Relaxed structures: Sr2BaBN3

In Sr2BaBN3, a fraction x of the Sr atoms was replaced by Pb. Every composition used one cell of 14 atoms with 4 of these sites, and the atoms and the lattice relaxed.

Sr2BaBN3 (P4/mmm), relaxed in WC (Quantum ESPRESSO):
{"group": "P4/mmm", "cell": {"a": 3.921, "c": 8.5}, "sites": [["B", "1d", 0.5, 0.5, 0.5], ["Ba", "1c", 0.5, 0.5, 0], ["N", "1a", 0, 0, 0], ["N", "2h", 0.5, 0.5, 0.3403], ["Sr", "2g", 0, 0, 0.2853]]}

Sr2BaBN3 (P4/mmm), relaxed in vdW-DF3-opt1 (Quantum ESPRESSO):
{"group": "P4/mmm", "cell": {"a": 3.922, "c": 8.496}, "sites": [["B", "1d", 0.5, 0.5, 0.5], ["Ba", "1c", 0.5, 0.5, 0], ["N", "1a", 0, 0, 0], ["N", "2h", 0.5, 0.5, 0.3402], ["Sr", "2g", 0, 0, 0.2856]]}

Sr3PbBa2B2N6 (I4mm), relaxed in PBEsol (VASP):
{"group": "I4mm", "cell": {"a": 5.581, "c": 16.616}, "sites": [["B", "4b", 0, 0.5, 0.2491], ["Ba", "4b", 0, 0.5, 0.0037], ["N", "2a", 0, 0, 0.0091], ["N", "2a", 0, 0, 0.4954], ["N", "4b", 0, 0.5, 0.1673], ["N", "4b", 0, 0.5, 0.3306], ["Pb", "2a", 0, 0, 0.1419], ["Sr", "2a", 0, 0, 0.3484], ["Sr", "2a", 0, 0, 0.6424], ["Sr", "2a", 0, 0, 0.8615]]}

Sr3PbBa2B2N6 (I4mm), relaxed in vdW-DF3-opt1 (Quantum ESPRESSO):
{"group": "I4mm", "cell": {"a": 5.595, "c": 16.644}, "sites": [["B", "4b", 0, 0.5, 0.2494], ["Ba", "4b", 0, 0.5, 0.0033], ["N", "2a", 0, 0, 0.0082], ["N", "2a", 0, 0, 0.4957], ["N", "4b", 0, 0.5, 0.1678], ["N", "4b", 0, 0.5, 0.3307], ["Pb", "2a", 0, 0, 0.1416], ["Sr", "2a", 0, 0, 0.3487], ["Sr", "2a", 0, 0, 0.6426], ["Sr", "2a", 0, 0, 0.8608]]}

SrPbBaBN3 (I4/mmm), unstable to distortion according to a learned potential, relaxed in PBEsol (VASP):
{"group": "I4/mmm", "cell": {"a": 5.623, "c": 16.377}, "sites": [["B", "4d", 0, 0.5, 0.25], ["Ba", "4c", 0, 0.5, 0], ["N", "2a", 0, 0, 0], ["N", "2b", 0, 0, 0.5], ["N", "8g", 0, 0.5, 0.1673], ["Pb", "4e", 0, 0, 0.3621], ["Sr", "4e", 0, 0, 0.149]]}

SrPbBaBN3 (I4/mmm), unstable to distortion according to a learned potential, relaxed in WC (Quantum ESPRESSO):
{"group": "I4/mmm", "cell": {"a": 5.631, "c": 16.401}, "sites": [["B", "4d", 0, 0.5, 0.25], ["Ba", "4c", 0, 0.5, 0], ["N", "2a", 0, 0, 0], ["N", "2b", 0, 0, 0.5], ["N", "8g", 0, 0.5, 0.1675], ["Pb", "4e", 0, 0, 0.362], ["Sr", "4e", 0, 0, 0.149]]}

SrPbBaBN3 (I4/mmm), unstable to distortion according to a learned potential, relaxed in vdW-DF3-opt1 (Quantum ESPRESSO):
{"group": "I4/mmm", "cell": {"a": 5.635, "c": 16.433}, "sites": [["B", "4d", 0, 0.5, 0.25], ["Ba", "4c", 0, 0.5, 0], ["N", "2a", 0, 0, 0], ["N", "2b", 0, 0, 0.5], ["N", "8g", 0, 0.5, 0.1676], ["Pb", "4e", 0, 0, 0.3618], ["Sr", "4e", 0, 0, 0.1489]]}

SrPb3Ba2B2N6 (I4mm), unstable to distortion according to a learned potential, relaxed in PBEsol (VASP):
{"group": "I4mm", "cell": {"a": 5.665, "c": 16.145}, "sites": [["B", "4b", 0, 0.5, 0.2485], ["Ba", "4b", 0, 0.5, 0.003], ["N", "2a", 0, 0, 0.0056], ["N", "2a", 0, 0, 0.5033], ["N", "4b", 0, 0.5, 0.1645], ["N", "4b", 0, 0.5, 0.3325], ["Pb", "2a", 0, 0, 0.1434], ["Pb", "2a", 0, 0, 0.3586], ["Pb", "2a", 0, 0, 0.641], ["Sr", "2a", 0, 0, 0.8511]]}

SrPb3Ba2B2N6 (I4mm), unstable to distortion according to a learned potential, relaxed in vdW-DF3-opt1 (Quantum ESPRESSO):
{"group": "I4mm", "cell": {"a": 5.681, "c": 16.213}, "sites": [["B", "4b", 0, 0.5, 0.2488], ["Ba", "4b", 0, 0.5, 0.0028], ["N", "2a", 0, 0, 0.0048], ["N", "2a", 0, 0, 0.5032], ["N", "4b", 0, 0.5, 0.1652], ["N", "4b", 0, 0.5, 0.3324], ["Pb", "2a", 0, 0, 0.143], ["Pb", "2a", 0, 0, 0.3587], ["Pb", "2a", 0, 0, 0.6411], ["Sr", "2a", 0, 0, 0.8509]]}

Pb2BaBN3 (P4/mmm), relaxed in r2SCAN (VASP):
{"group": "P4/mmm", "cell": {"a": 4.078, "c": 8.046}, "sites": [["B", "1d", 0.5, 0.5, 0.5], ["Ba", "1c", 0.5, 0.5, 0], ["N", "1a", 0, 0, 0], ["N", "2h", 0.5, 0.5, 0.3321], ["Pb", "2g", 0, 0, 0.2839]]}

Pb2BaBN3 (P4/mmm), relaxed in PBEsol (VASP):
{"group": "P4/mmm", "cell": {"a": 4.02, "c": 8.017}, "sites": [["B", "1d", 0.5, 0.5, 0.5], ["Ba", "1c", 0.5, 0.5, 0], ["N", "1a", 0, 0, 0], ["N", "2h", 0.5, 0.5, 0.3306], ["Pb", "2g", 0, 0, 0.2849]]}

Pb2BaBN3 (P4/mmm), relaxed in WC (Quantum ESPRESSO):
{"group": "P4/mmm", "cell": {"a": 4.025, "c": 8.035}, "sites": [["B", "1d", 0.5, 0.5, 0.5], ["Ba", "1c", 0.5, 0.5, 0], ["N", "1a", 0, 0, 0], ["N", "2h", 0.5, 0.5, 0.3311], ["Pb", "2g", 0, 0, 0.2849]]}

Pb2BaBN3 (P4/mmm), relaxed in vdW-DF3-opt1 (Quantum ESPRESSO):
{"group": "P4/mmm", "cell": {"a": 4.034, "c": 8.057}, "sites": [["B", "1d", 0.5, 0.5, 0.5], ["Ba", "1c", 0.5, 0.5, 0], ["N", "1a", 0, 0, 0], ["N", "2h", 0.5, 0.5, 0.3315], ["Pb", "2g", 0, 0, 0.2848]]}
